Relaxed structures from a DFT study of the reaction AsH* → As* + H* (decomposition of an adsorbed fragment; the group's H moves to a surface Si atom that is two bonds from its site) bridging the two atoms of one dimer (Si and Si) on otherwise clean Si(001)-2×1

They can include metastable forms and reference structures, such as a clean host or a free molecule. Learned potentials proposed many of the starting structures, and made any amorphous part.

A slab (AsH33Si112), relaxed in r2SCAN+rVV10 with the first 64 atoms held:
146
Lattice="15.3748 0 0 0 15.3748 0 0 0 25" pbc="T T F"
H 1.922 0.789 6
H 5.766 0.789 6
H 9.609 0.789 6
H 13.453 0.789 6
H 1.922 3.055 6
H 5.766 3.055 6
H 9.609 3.055 6
H 13.453 3.055 6
H 1.922 4.633 6
H 5.766 4.633 6
H 9.609 4.633 6
H 13.453 4.633 6
H 1.922 6.899 6
H 5.766 6.899 6
H 9.609 6.899 6
H 13.453 6.899 6
H 1.922 8.476 6
H 5.766 8.476 6
H 9.609 8.476 6
H 13.453 8.476 6
H 1.922 10.742 6
H 5.766 10.742 6
H 9.609 10.742 6
H 13.453 10.742 6
H 1.922 12.32 6
H 5.766 12.32 6
H 9.609 12.32 6
H 13.453 12.32 6
H 1.922 14.586 6
H 5.766 14.586 6
H 9.609 14.586 6
H 13.453 14.586 6
Si 1.922 1.922 6.968
Si 5.766 1.922 6.968
Si 9.609 1.922 6.968
Si 13.453 1.922 6.968
Si 1.922 5.766 6.968
Si 5.766 5.766 6.968
Si 9.609 5.766 6.968
Si 13.453 5.766 6.968
Si 1.922 9.609 6.968
Si 5.766 9.609 6.968
Si 9.609 9.609 6.968
Si 13.453 9.609 6.968
Si 1.922 13.453 6.968
Si 5.766 13.453 6.968
Si 9.609 13.453 6.968
Si 13.453 13.453 6.968
Si 0 1.922 8.327
Si 3.844 1.922 8.327
Si 7.687 1.922 8.327
Si 11.531 1.922 8.327
Si 0 5.766 8.327
Si 3.844 5.766 8.327
Si 7.687 5.766 8.327
Si 11.531 5.766 8.327
Si 0 9.609 8.327
Si 3.844 9.609 8.327
Si 7.687 9.609 8.327
Si 11.531 9.609 8.327
Si 0 13.453 8.327
Si 3.844 13.453 8.327
Si 7.687 13.453 8.327
Si 11.531 13.453 8.327
Si 3.862 0.002 9.682
Si 15.317 0.003 9.676
Si 3.905 3.841 9.678
Si 7.673 3.84 9.683
Si 11.592 3.843 9.683
Si 15.356 3.843 9.686
Si 3.86 7.686 9.684
Si 7.646 7.692 9.698
Si 11.54 7.692 9.7
Si 15.311 7.685 9.679
Si 3.9 11.533 9.674
Si 7.664 11.531 9.678
Si 11.584 11.529 9.683
Si 15.357 11.532 9.679
Si 7.631 15.373 9.687
Si 11.55 15.372 9.686
Si 1.894 0.003 10.938
Si 1.953 3.845 10.938
Si 9.638 3.848 10.942
Si 1.89 7.684 10.938
Si 1.95 11.531 10.936
Si 9.623 11.503 10.939
Si 9.585 7.694 11.002
Si 9.586 15.371 10.957
Si 5.738 0.009 11.137
Si 13.435 0.014 11.131
Si 5.791 3.838 11.129
Si 13.48 3.849 11.142
Si 5.742 7.68 11.132
Si 13.432 7.678 11.138
Si 5.783 11.536 11.124
Si 13.48 11.529 11.129
Si 1.925 1.924 12.265
Si 9.621 1.923 12.279
Si 9.643 5.748 12.298
Si 1.92 5.764 12.27
Si 1.921 9.609 12.26
Si 9.638 9.633 12.339
Si 9.611 13.42 12.256
Si 1.925 13.454 12.26
Si 5.758 5.754 12.535
Si 5.734 9.613 12.519
Si 13.473 9.609 12.529
Si 5.749 13.457 12.53
Si 13.486 13.462 12.518
Si 5.769 1.927 12.553
Si 13.456 1.928 12.552
Si 13.438 5.76 12.559
Si 0.112 1.819 13.799
Si 7.802 1.824 13.805
Si 3.74 2.034 13.803
Si 11.44 2.069 13.828
Si 3.739 5.655 13.8
Si 11.419 5.704 13.827
Si 7.781 5.787 13.793
Si 0.099 5.872 13.799
Si 0.111 9.497 13.796
Si 7.722 9.539 13.814
Si 11.482 9.599 13.818
Si 3.728 9.717 13.794
Si 3.734 13.347 13.798
Si 11.462 13.43 13.754
Si 0.117 13.564 13.801
Si 7.776 13.563 13.773
Si 2.853 0.005 14.532
Si 10.527 0.05 14.522
Si 0.992 3.849 14.536
Si 2.853 7.684 14.531
Si 0.993 11.528 14.528
Si 8.734 3.819 14.57
Si 8.505 11.54 14.612
Si 8.473 7.664 15.016
Si 10.852 7.667 15.001
Si 10.854 11.528 15.004
Si 8.31 15.369 15.241
Si 0.63 0.004 15.261
Si 3.217 3.846 15.264
Si 10.948 3.878 15.296
Si 0.63 7.685 15.258
Si 3.216 11.531 15.257
H 11.216 11.594 16.446
As 9.664 7.746 16.972

A slab (AsH33Si112), relaxed in r2SCAN+rVV10 with the first 64 atoms held:
146
Lattice="15.3748 0 0 0 15.3748 0 0 0 25" pbc="T T F"
H 1.922 0.789 6
H 5.766 0.789 6
H 9.609 0.789 6
H 13.453 0.789 6
H 1.922 3.055 6
H 5.766 3.055 6
H 9.609 3.055 6
H 13.453 3.055 6
H 1.922 4.633 6
H 5.766 4.633 6
H 9.609 4.633 6
H 13.453 4.633 6
H 1.922 6.899 6
H 5.766 6.899 6
H 9.609 6.899 6
H 13.453 6.899 6
H 1.922 8.476 6
H 5.766 8.476 6
H 9.609 8.476 6
H 13.453 8.476 6
H 1.922 10.742 6
H 5.766 10.742 6
H 9.609 10.742 6
H 13.453 10.742 6
H 1.922 12.32 6
H 5.766 12.32 6
H 9.609 12.32 6
H 13.453 12.32 6
H 1.922 14.586 6
H 5.766 14.586 6
H 9.609 14.586 6
H 13.453 14.586 6
Si 1.922 1.922 6.968
Si 5.766 1.922 6.968
Si 9.609 1.922 6.968
Si 13.453 1.922 6.968
Si 1.922 5.766 6.968
Si 5.766 5.766 6.968
Si 9.609 5.766 6.968
Si 13.453 5.766 6.968
Si 1.922 9.609 6.968
Si 5.766 9.609 6.968
Si 9.609 9.609 6.968
Si 13.453 9.609 6.968
Si 1.922 13.453 6.968
Si 5.766 13.453 6.968
Si 9.609 13.453 6.968
Si 13.453 13.453 6.968
Si 0 1.922 8.327
Si 3.844 1.922 8.327
Si 7.687 1.922 8.327
Si 11.531 1.922 8.327
Si 0 5.766 8.327
Si 3.844 5.766 8.327
Si 7.687 5.766 8.327
Si 11.531 5.766 8.327
Si 0 9.609 8.327
Si 3.844 9.609 8.327
Si 7.687 9.609 8.327
Si 11.531 9.609 8.327
Si 0 13.453 8.327
Si 3.844 13.453 8.327
Si 7.687 13.453 8.327
Si 11.531 13.453 8.327
Si 3.866 0 9.687
Si 7.633 -0.001 9.69
Si 11.546 0.001 9.687
Si 15.316 0.003 9.678
Si 3.901 3.841 9.677
Si 7.668 3.84 9.68
Si 11.592 3.843 9.682
Si 15.355 3.843 9.686
Si 3.865 7.687 9.686
Si 7.646 7.689 9.694
Si 11.55 7.687 9.688
Si 15.314 7.686 9.681
Si 3.9 11.534 9.676
Si 7.661 11.532 9.679
Si 11.581 11.53 9.685
Si 15.356 11.532 9.682
Si 1.894 0.001 10.939
Si 1.95 3.844 10.94
Si 9.634 3.838 10.936
Si 1.894 7.686 10.939
Si 1.949 11.533 10.939
Si 9.619 11.526 10.941
Si 9.598 7.693 10.974
Si 9.586 15.367 10.963
Si 5.743 -0.001 11.147
Si 13.43 0.011 11.131
Si 5.788 3.834 11.128
Si 13.477 3.846 11.144
Si 5.748 7.689 11.139
Si 13.431 7.682 11.139
Si 5.782 11.542 11.13
Si 13.475 11.535 11.132
Si 1.922 1.922 12.266
Si 9.616 1.925 12.279
Si 9.64 5.75 12.267
Si 1.919 5.765 12.267
Si 1.921 9.61 12.264
Si 9.614 9.623 12.29
Si 9.58 13.434 12.272
Si 1.923 13.455 12.266
Si 5.745 5.752 12.53
Si 5.747 9.622 12.531
Si 13.468 9.613 12.533
Si 13.468 13.465 12.528
Si 5.766 1.925 12.553
Si 13.452 1.923 12.554
Si 13.446 5.762 12.558
Si 5.77 13.453 12.556
Si 0.108 1.817 13.803
Si 7.793 1.812 13.814
Si 3.736 2.031 13.804
Si 11.431 2.043 13.824
Si 3.732 5.655 13.804
Si 7.783 5.75 13.756
Si 11.409 5.657 13.802
Si 0.103 5.874 13.803
Si 0.109 9.501 13.798
Si 7.774 9.648 13.764
Si 3.733 9.723 13.799
Si 11.442 9.654 13.77
Si 3.738 13.346 13.8
Si 11.433 13.428 13.756
Si 7.8 13.514 13.807
Si 0.108 13.565 13.801
Si 2.853 0 14.536
Si 10.496 0.039 14.533
Si 0.99 3.847 14.538
Si 2.855 7.69 14.532
Si 0.987 11.532 14.532
Si 8.742 3.793 14.563
Si 8.464 7.695 14.86
Si 10.816 7.675 14.857
Si 10.79 11.544 15.017
Si 8.398 11.56 14.954
Si 8.285 15.358 15.238
Si 0.629 0.003 15.262
Si 3.214 3.843 15.266
Si 10.957 3.854 15.291
Si 0.632 7.688 15.26
Si 3.21 11.534 15.26
H 11.344 11.572 16.4
As 9.635 7.809 16.901
